Relaxed structures from a DFT study of atomic F adsorbed on Si-terminated NbSi2(10-12)

They can include metastable forms and reference structures, such as a clean host or a free molecule. Learned potentials proposed many of the starting structures, and made any amorphous part.

A slab (FNb27Si60), relaxed in rev-vdW-DF2 with the first 45 atoms held:
88
Lattice="14.3393 0 0 -4.658 10.7008 0 0 0 22.5" pbc="T T F"
Si 10.837 1.617 6
Si 6.56 2.243 6.037
Si -0.275 5.184 6
Si 9.787 5.81 6.037
Si 2.952 8.751 6
Si -1.325 9.377 6.037
Si 13.782 0.504 6.487
Si 2.67 4.071 6.487
Si 5.897 7.638 6.487
Nb 8.364 0.541 6.881
Si 4.105 1.081 6.863
Nb 11.592 4.108 6.881
Si 7.332 4.648 6.863
Nb 0.479 7.674 6.881
Si 10.559 8.215 6.863
Nb 0.284 2.986 7.313
Nb 3.511 6.553 7.313
Nb 6.738 10.12 7.313
Nb 1.702 0.082 7.744
Nb 4.929 3.648 7.744
Nb 8.156 7.215 7.744
Si 9.119 3.031 7.763
Si -1.993 6.598 7.763
Si 1.234 10.165 7.763
Si 12.238 1.901 8.138
Si 1.126 5.468 8.138
Si 4.353 9.035 8.138
Si 6.803 2.023 8.588
Si 2.526 2.649 8.626
Si 10.03 5.59 8.588
Si 5.753 6.216 8.626
Si -1.082 9.157 8.588
Si 8.981 9.783 8.626
Si 9.748 0.911 9.076
Si -1.364 4.478 9.076
Si 1.863 8.045 9.076
Nb 4.331 0.947 9.47
Si 0.071 1.487 9.451
Nb 7.558 4.514 9.47
Si 3.298 5.054 9.451
Nb 10.785 8.081 9.47
Si 6.525 8.621 9.451
Nb 10.589 3.393 9.901
Nb -0.523 6.96 9.901
Nb 2.704 10.526 9.901
Nb 12.003 0.49 10.311
Si 5.085 3.424 10.319
Nb 0.893 4.064 10.318
Si 8.306 6.987 10.321
Nb 4.118 7.625 10.308
Si -2.805 10.563 10.318
Si 8.216 2.305 10.713
Si 11.447 5.86 10.713
Si 0.331 9.442 10.717
Si 12.837 3.064 11.194
Si 1.723 6.636 11.17
Si 9.19 9.57 11.232
Si 4.95 10.194 11.178
Si 2.726 2.437 11.253
Si 5.955 5.997 11.254
Si 5.704 1.328 11.7
Si 8.927 4.893 11.716
Si -2.165 8.466 11.703
Nb 0.312 1.38 12.033
Nb 3.539 4.949 12.031
Nb 6.769 8.511 12.034
Si 10.453 1.881 12.21
Si -0.644 5.468 12.202
Si 2.548 9.027 12.184
Nb 3.345 0.211 12.4
Nb 6.576 3.769 12.409
Nb 9.788 7.356 12.417
Nb 7.953 0.865 12.857
Nb 11.183 4.404 12.855
Si 4.378 7.359 12.941
Nb 0.091 8.014 12.886
Si 12.283 0.186 12.955
Si 1.17 3.774 12.96
Si 4.205 2.634 13.204
Si 7.425 6.203 13.211
Si -3.728 9.794 13.215
Si -2.311 6.746 13.527
Si 12.751 2.52 13.584
Si 8.906 3.276 13.597
Si 1.736 6.163 13.555
Si 4.922 9.723 13.575
Si 1.013 10.459 13.608
F -1.335 7.522 14.698

A slab (FNb27Si60), relaxed in rev-vdW-DF2 with the first 45 atoms held:
88
Lattice="14.3393 0 0 -4.658 10.7008 0 0 0 22.5" pbc="T T F"
Si 10.837 1.617 6
Si 6.56 2.243 6.037
Si -0.275 5.184 6
Si 9.787 5.81 6.037
Si 2.952 8.751 6
Si -1.325 9.377 6.037
Si 13.782 0.504 6.487
Si 2.67 4.071 6.487
Si 5.897 7.638 6.487
Nb 8.364 0.541 6.881
Si 4.105 1.081 6.863
Nb 11.592 4.108 6.881
Si 7.332 4.648 6.863
Nb 0.479 7.674 6.881
Si 10.559 8.215 6.863
Nb 0.284 2.986 7.313
Nb 3.511 6.553 7.313
Nb 6.738 10.12 7.313
Nb 1.702 0.082 7.744
Nb 4.929 3.648 7.744
Nb 8.156 7.215 7.744
Si 9.119 3.031 7.763
Si -1.993 6.598 7.763
Si 1.234 10.165 7.763
Si 12.238 1.901 8.138
Si 1.126 5.468 8.138
Si 4.353 9.035 8.138
Si 6.803 2.023 8.588
Si 2.526 2.649 8.626
Si 10.03 5.59 8.588
Si 5.753 6.216 8.626
Si -1.082 9.157 8.588
Si 8.981 9.783 8.626
Si 9.748 0.911 9.076
Si -1.364 4.478 9.076
Si 1.863 8.045 9.076
Nb 4.331 0.947 9.47
Si 0.071 1.487 9.451
Nb 7.558 4.514 9.47
Si 3.298 5.054 9.451
Nb 10.785 8.081 9.47
Si 6.525 8.621 9.451
Nb 10.589 3.393 9.901
Nb -0.523 6.96 9.901
Nb 2.704 10.526 9.901
Nb 12.014 0.494 10.337
Si 5.087 3.427 10.317
Nb 0.895 4.058 10.307
Si 8.301 6.996 10.314
Nb 4.117 7.627 10.303
Si -2.785 10.559 10.345
Si 8.222 2.302 10.707
Si 11.466 5.859 10.7
Si 0.348 9.426 10.695
Si 9.281 9.575 11.146
Si 2.764 2.465 11.227
Si 12.848 3.042 11.183
Si 5.951 6.007 11.245
Si 1.718 6.63 11.17
Si 4.949 10.191 11.17
Si 5.705 1.322 11.697
Si 8.938 4.881 11.706
Si -2.177 8.437 11.685
Nb 3.541 4.963 12.039
Nb 0.335 1.352 12.082
Nb 6.786 8.52 12.06
Si 10.411 1.941 12.18
Si -0.656 5.477 12.213
Si 2.572 9.04 12.218
Nb 3.355 0.24 12.442
Nb 6.579 3.773 12.393
Nb 9.797 7.286 12.393
Nb 7.96 0.897 12.866
Si 1.134 3.849 12.936
Nb 11.205 4.444 12.852
Si 4.411 7.424 12.932
Nb 0.068 8.046 12.863
Si 12.189 0.306 13.003
Si 4.256 2.658 13.217
Si 7.405 6.156 13.21
Si 9.22 9.441 13.535
F 1.67 0.507 13.649
Si 12.856 2.663 13.61
Si 8.917 3.304 13.619
Si 1.757 6.245 13.578
Si -2.182 6.84 13.604
Si 5.048 9.879 13.584
Si 1.026 10.454 13.608

A slab (FNb27Si60), relaxed in rev-vdW-DF2 with the first 45 atoms held:
88
Lattice="14.3393 0 0 -4.658 10.7008 0 0 0 22.5" pbc="T T F"
Si 10.837 1.617 6
Si 6.56 2.243 6.037
Si -0.275 5.184 6
Si 9.787 5.81 6.037
Si 2.952 8.751 6
Si -1.325 9.377 6.037
Si 13.782 0.504 6.487
Si 2.67 4.071 6.487
Si 5.897 7.638 6.487
Nb 8.364 0.541 6.881
Si 4.105 1.081 6.863
Nb 11.592 4.108 6.881
Si 7.332 4.648 6.863
Nb 0.479 7.674 6.881
Si 10.559 8.215 6.863
Nb 0.284 2.986 7.313
Nb 3.511 6.553 7.313
Nb 6.738 10.12 7.313
Nb 1.702 0.082 7.744
Nb 4.929 3.648 7.744
Nb 8.156 7.215 7.744
Si 9.119 3.031 7.763
Si -1.993 6.598 7.763
Si 1.234 10.165 7.763
Si 12.238 1.901 8.138
Si 1.126 5.468 8.138
Si 4.353 9.035 8.138
Si 6.803 2.023 8.588
Si 2.526 2.649 8.626
Si 10.03 5.59 8.588
Si 5.753 6.216 8.626
Si -1.082 9.157 8.588
Si 8.981 9.783 8.626
Si 9.748 0.911 9.076
Si -1.364 4.478 9.076
Si 1.863 8.045 9.076
Nb 4.331 0.947 9.47
Si 0.071 1.487 9.451
Nb 7.558 4.514 9.47
Si 3.298 5.054 9.451
Nb 10.785 8.081 9.47
Si 6.525 8.621 9.451
Nb 10.589 3.393 9.901
Nb -0.523 6.96 9.901
Nb 2.704 10.526 9.901
Nb 12.011 0.495 10.305
Si 5.088 3.431 10.32
Nb 0.893 4.062 10.306
Si 8.309 6.988 10.315
Nb 4.12 7.628 10.307
Si -2.781 10.579 10.322
Si 8.223 2.303 10.708
Si 11.457 5.864 10.704
Si 0.339 9.433 10.709
Si 2.735 2.441 11.249
Si 12.827 3.07 11.17
Si 1.721 6.642 11.183
Si 4.952 10.203 11.18
Si 5.951 6.001 11.261
Si 9.154 9.569 11.316
Si 5.718 1.339 11.707
Si 8.934 4.889 11.703
Si -2.19 8.453 11.758
Nb 0.312 1.417 12.013
Nb 3.537 4.955 12.033
Nb 6.764 8.518 12.039
Si 10.458 1.902 12.213
Si -0.641 5.468 12.203
Si 2.58 9.039 12.208
Nb 3.383 0.212 12.394
Nb 6.584 3.774 12.406
Nb 9.811 7.307 12.362
Si 12.254 0.252 12.94
Nb 7.972 0.889 12.863
Si 1.158 3.801 12.95
Nb 11.193 4.447 12.858
Si 4.367 7.369 12.944
Nb 0.08 8.026 12.873
Si 4.196 2.644 13.209
Si 7.441 6.213 13.207
Si -3.628 9.905 13.202
Si 12.857 2.641 13.573
Si 8.918 3.296 13.602
Si 1.693 6.163 13.579
Si -2.171 6.803 13.596
Si 4.922 9.731 13.58
Si 1.044 10.433 13.593
F -4.032 9.424 14.72

A slab (FNb27Si60), relaxed in rev-vdW-DF2 with the first 45 atoms held:
88
Lattice="14.3393 0 0 -4.658 10.7008 0 0 0 22.5" pbc="T T F"
Si 10.837 1.617 6
Si 6.56 2.243 6.037
Si -0.275 5.184 6
Si 9.787 5.81 6.037
Si 2.952 8.751 6
Si -1.325 9.377 6.037
Si 13.782 0.504 6.487
Si 2.67 4.071 6.487
Si 5.897 7.638 6.487
Nb 8.364 0.541 6.881
Si 4.105 1.081 6.863
Nb 11.592 4.108 6.881
Si 7.332 4.648 6.863
Nb 0.479 7.674 6.881
Si 10.559 8.215 6.863
Nb 0.284 2.986 7.313
Nb 3.511 6.553 7.313
Nb 6.738 10.12 7.313
Nb 1.702 0.082 7.744
Nb 4.929 3.648 7.744
Nb 8.156 7.215 7.744
Si 9.119 3.031 7.763
Si -1.993 6.598 7.763
Si 1.234 10.165 7.763
Si 12.238 1.901 8.138
Si 1.126 5.468 8.138
Si 4.353 9.035 8.138
Si 6.803 2.023 8.588
Si 2.526 2.649 8.626
Si 10.03 5.59 8.588
Si 5.753 6.216 8.626
Si -1.082 9.157 8.588
Si 8.981 9.783 8.626
Si 9.748 0.911 9.076
Si -1.364 4.478 9.076
Si 1.863 8.045 9.076
Nb 4.331 0.947 9.47
Si 0.071 1.487 9.451
Nb 7.558 4.514 9.47
Si 3.298 5.054 9.451
Nb 10.785 8.081 9.47
Si 6.525 8.621 9.451
Nb 10.589 3.393 9.901
Nb -0.523 6.96 9.901
Nb 2.704 10.526 9.901
Nb 12.008 0.502 10.307
Si 5.088 3.426 10.325
Nb 0.895 4.059 10.305
Si 8.312 6.992 10.325
Nb 4.121 7.631 10.309
Si -2.799 10.559 10.325
Si 8.226 2.3 10.712
Si 11.443 5.876 10.713
Si 0.338 9.437 10.712
Si 12.839 3.06 11.17
Si 1.724 6.635 11.177
Si 4.95 10.207 11.175
Si 2.721 2.432 11.261
Si 5.946 5.999 11.261
Si 9.17 9.568 11.27
Si 5.709 1.325 11.706
Si 8.945 4.893 11.71
Si -2.177 8.454 11.712
Nb 0.307 1.384 12.03
Nb 3.531 4.949 12.043
Nb 6.76 8.521 12.036
Si 10.459 1.886 12.231
Si -0.654 5.472 12.218
Si 2.58 9.038 12.222
Nb 3.358 0.203 12.409
Nb 6.59 3.771 12.411
Nb 9.813 7.336 12.411
Nb 11.226 4.444 12.836
Si 12.286 0.298 12.925
Nb 7.965 0.893 12.867
Si 1.114 3.822 12.937
Si 4.381 7.385 12.942
Nb 0.08 8.025 12.865
Si 4.206 2.639 13.203
Si 7.434 6.211 13.2
Si -3.671 9.766 13.208
Si 8.936 3.298 13.602
Si 1.728 6.209 13.577
Si -2.189 6.851 13.608
Si 4.99 9.798 13.576
Si 1.033 10.434 13.608
Si 13 2.734 13.751
F -1.005 2.407 15.315
